Relaxed structures: Cmcm KCuO2(110) on Immm CsO(011)

2 cells of KCuO2(110) on 3 of CsO(011), with [001] along [11-1]; the film is strained by −0.5% and −5.0% in the plane and +5.6% along its normal. The learned potential PET-MAD placed the film on the substrate, for up to three pairs of terminations. DFT then relaxed up to 6 Å on each side of the interface, with the rest of the substrate held and the rest of the film rigid, and the same atoms of each slab alone.

The interface (24 Cs, 24 Cu, 24 K and 72 O atoms), relaxed in r2SCAN+rVV10:
144
Lattice="2.1404 4.9187 0 -10.7018 4.9187 0 0 0 57.6" pbc="T T F"
Cs -0.017 1.579 7.205
Cs -6.438 6.498 7.205
Cs -2.157 6.498 7.205
O -8.581 4.653 7.928
O -4.301 4.653 7.928
O -0.02 4.653 7.928
O -8.58 5.663 9.044
O -4.299 5.663 9.044
O -0.019 5.663 9.044
Cs -6.434 3.758 9.687
Cs -2.153 3.757 9.687
Cs -8.574 8.676 9.687
Cs -8.561 5.817 12.149
Cs -4.281 5.817 12.149
Cs 0 5.817 12.149
O -6.421 3.91 12.785
O -2.14 3.91 12.785
O -8.561 8.829 12.785
O -6.421 4.888 13.931
O -2.14 4.888 13.931
O -8.561 9.807 13.931
Cs -4.281 2.982 14.567
Cs 0 2.982 14.567
Cs -6.421 7.901 14.567
Cs 0 0.122 17.007
Cs -6.421 5.04 17.007
Cs -2.14 5.04 17.007
O -4.281 3.134 17.642
O 0 3.135 17.642
O -6.421 8.053 17.642
O -8.561 4.112 18.788
O -4.281 4.112 18.788
O 0 4.112 18.788
Cs -2.14 2.206 19.424
Cs -8.561 7.125 19.424
Cs -4.281 7.125 19.424
Cs -8.384 4.33 21.783
Cs -0.196 4.229 21.931
Cs -4.252 4.218 22.154
O -8.498 7.338 22.311
O -2.197 2.144 22.723
O -4.282 7.392 22.788
O -8.559 8.453 23.271
O -2.131 3.075 23.87
O -6.426 3.501 23.87
Cs 0.287 1.295 24.208
Cs -6.603 6.862 24.485
Cs -2.31 6.207 24.603
K -7.025 4.321 26.465
K -1.789 2.389 26.585
O -7.346 9.077 26.924
O -8.345 6.612 27.035
O -3.015 4.359 27.435
Cu -8.878 8.3 27.494
Cu -9.878 5.811 27.574
O -1.908 6.74 27.598
Cu -4.548 3.53 27.936
Cu -3.537 6.011 27.926
O 1.372 5.072 28.014
O 0.35 2.551 28.16
O -5.141 5.219 28.237
O -4.004 7.696 28.39
K -0.939 4.724 29.117
K -6.5 7.251 29.056
K -0.447 1.538 30.608
K -5.822 4.046 30.74
O -1.813 3.668 31.431
O -7.174 6.137 31.421
O -6.122 8.551 31.427
O -0.754 6.087 31.45
Cu -3.323 2.844 31.996
Cu -8.674 5.303 31.996
Cu -2.317 5.328 31.977
Cu -7.668 7.787 31.977
O -3.815 4.489 32.558
O -9.166 6.948 32.558
O -2.72 6.988 32.56
O -8.071 9.447 32.56
K 0.186 4.176 33.29
K -5.165 6.635 33.29
K -4.529 3.405 34.94
K -9.88 5.864 34.94
O -0.53 3.09 35.668
O -5.881 5.549 35.668
O 0.512 5.51 35.664
O -4.839 7.969 35.664
Cu -1.022 4.733 36.237
Cu -6.373 7.192 36.237
Cu -2.028 2.249 36.256
Cu -7.379 4.708 36.256
O -2.52 3.894 36.818
O -7.871 6.353 36.818
O -1.425 6.393 36.82
O -6.776 8.852 36.82
K 1.481 3.581 37.55
K -3.87 6.04 37.55
K -3.234 2.809 39.2
K -8.585 5.269 39.2
O 0.765 2.494 39.928
O 1.807 4.914 39.924
O -4.586 4.954 39.928
O -3.543 7.374 39.924
Cu -0.732 1.653 40.516
Cu -6.083 4.113 40.516
Cu 0.273 4.137 40.497
Cu -5.077 6.597 40.497
O -1.225 3.298 41.078
O -6.576 5.758 41.078
O -0.13 5.797 41.08
O -5.48 8.257 41.08
K -2.575 5.445 41.81
K -7.926 7.904 41.81
K -1.939 2.214 43.459
K -7.29 4.673 43.459
O -3.291 4.358 44.188
O -8.642 6.817 44.188
O -2.248 6.778 44.184
O -7.599 9.238 44.184
Cu -4.788 3.517 44.775
Cu -10.139 5.977 44.775
Cu -3.782 6.001 44.757
Cu -9.133 8.461 44.757
O 0.07 2.703 45.338
O -5.28 5.162 45.338
O 1.166 5.202 45.34
O -4.185 7.661 45.34
K -1.285 4.822 46.136
K -6.636 7.281 46.136
K -0.589 1.56 47.711
K -5.94 4.019 47.711
O -1.897 3.655 48.621
O -7.248 6.114 48.621
O -0.837 6.082 48.637
O -6.187 8.542 48.637
Cu -3.445 2.849 49.115
Cu -8.796 5.309 49.115
Cu -2.428 5.331 49.069
Cu -7.779 7.791 49.069
O -3.977 4.524 49.529
O -9.328 6.984 49.529
O -2.894 7.021 49.508
O -8.245 9.48 49.508
K 0.119 4.135 50.336
K -5.232 6.595 50.336

The strained slab of Cmcm KCuO2(110) alone (24 Cu, 24 K and 48 O atoms), relaxed in r2SCAN+rVV10:
96
Lattice="2.1404 4.9187 0 -10.7018 4.9187 0 0 0 38.4" pbc="T T F"
K -1.834 2.25 7.273
K -7.184 4.708 7.271
O -3.059 4.309 8.095
O -2 6.732 8.12
O -8.411 6.768 8.091
O -7.352 9.192 8.113
Cu -4.616 3.506 8.53
Cu -9.967 5.965 8.526
Cu -3.598 5.988 8.497
Cu -8.949 8.447 8.493
O 0.189 2.725 8.946
O -5.163 5.185 8.946
O 1.274 5.225 8.933
O -4.077 7.686 8.934
K -1.094 4.811 9.873
K -6.447 7.272 9.872
K -0.429 1.558 11.443
K -5.78 4.017 11.444
O -1.775 3.66 12.252
O -7.126 6.119 12.252
O -0.718 6.075 12.268
O -6.07 8.535 12.267
Cu -3.277 2.829 12.825
Cu -8.628 5.288 12.825
Cu -2.272 5.313 12.806
Cu -7.622 7.773 12.806
O -3.77 4.474 13.387
O -9.121 6.933 13.387
O -2.674 6.973 13.389
O -8.025 9.432 13.389
K 0.231 4.161 14.119
K -5.12 6.62 14.119
K -4.484 3.39 15.768
K -9.835 5.849 15.768
O -0.485 3.075 16.497
O -5.836 5.534 16.497
O 0.558 5.495 16.493
O -4.793 7.954 16.493
Cu -1.982 2.234 17.084
Cu -7.333 4.693 17.084
Cu -0.976 4.718 17.066
Cu -6.327 7.177 17.066
O -2.475 3.879 17.647
O -7.825 6.338 17.647
O -1.379 6.378 17.649
O -6.73 8.837 17.649
K 1.527 3.566 18.379
K -3.824 6.025 18.379
K -3.189 2.794 20.028
K -8.539 5.254 20.028
O 0.81 2.479 20.757
O -4.54 4.939 20.757
O 1.853 4.899 20.753
O -3.498 7.359 20.753
Cu -0.687 1.639 21.344
Cu -6.038 4.098 21.344
Cu 0.319 4.123 21.326
Cu -5.032 6.582 21.326
O -1.179 3.284 21.907
O -6.53 5.743 21.907
O -0.084 5.782 21.909
O -5.435 8.242 21.909
K -2.529 5.43 22.639
K -7.88 7.889 22.639
K -1.893 2.199 24.288
K -7.244 4.658 24.288
O -3.245 4.343 25.017
O -8.596 6.803 25.017
O -2.203 6.763 25.013
O -7.554 9.223 25.013
Cu -4.742 3.502 25.604
Cu -10.093 5.962 25.604
Cu -3.737 5.987 25.586
Cu -9.088 8.446 25.586
O 0.116 2.688 26.167
O -5.235 5.147 26.167
O 1.211 5.187 26.169
O -4.14 7.646 26.169
K -1.239 4.807 26.965
K -6.59 7.267 26.965
K -0.544 1.545 28.54
K -5.894 4.004 28.54
O -1.851 3.64 29.449
O -7.202 6.099 29.449
O -0.791 6.067 29.466
O -6.142 8.527 29.466
Cu -3.399 2.835 29.944
Cu -8.75 5.294 29.944
Cu -2.383 5.317 29.898
Cu -7.733 7.776 29.898
O -2.849 7.006 30.337
O -8.2 9.466 30.337
O -3.932 4.51 30.358
O -9.283 6.969 30.358
K 0.165 4.121 31.165
K -5.186 6.58 31.165
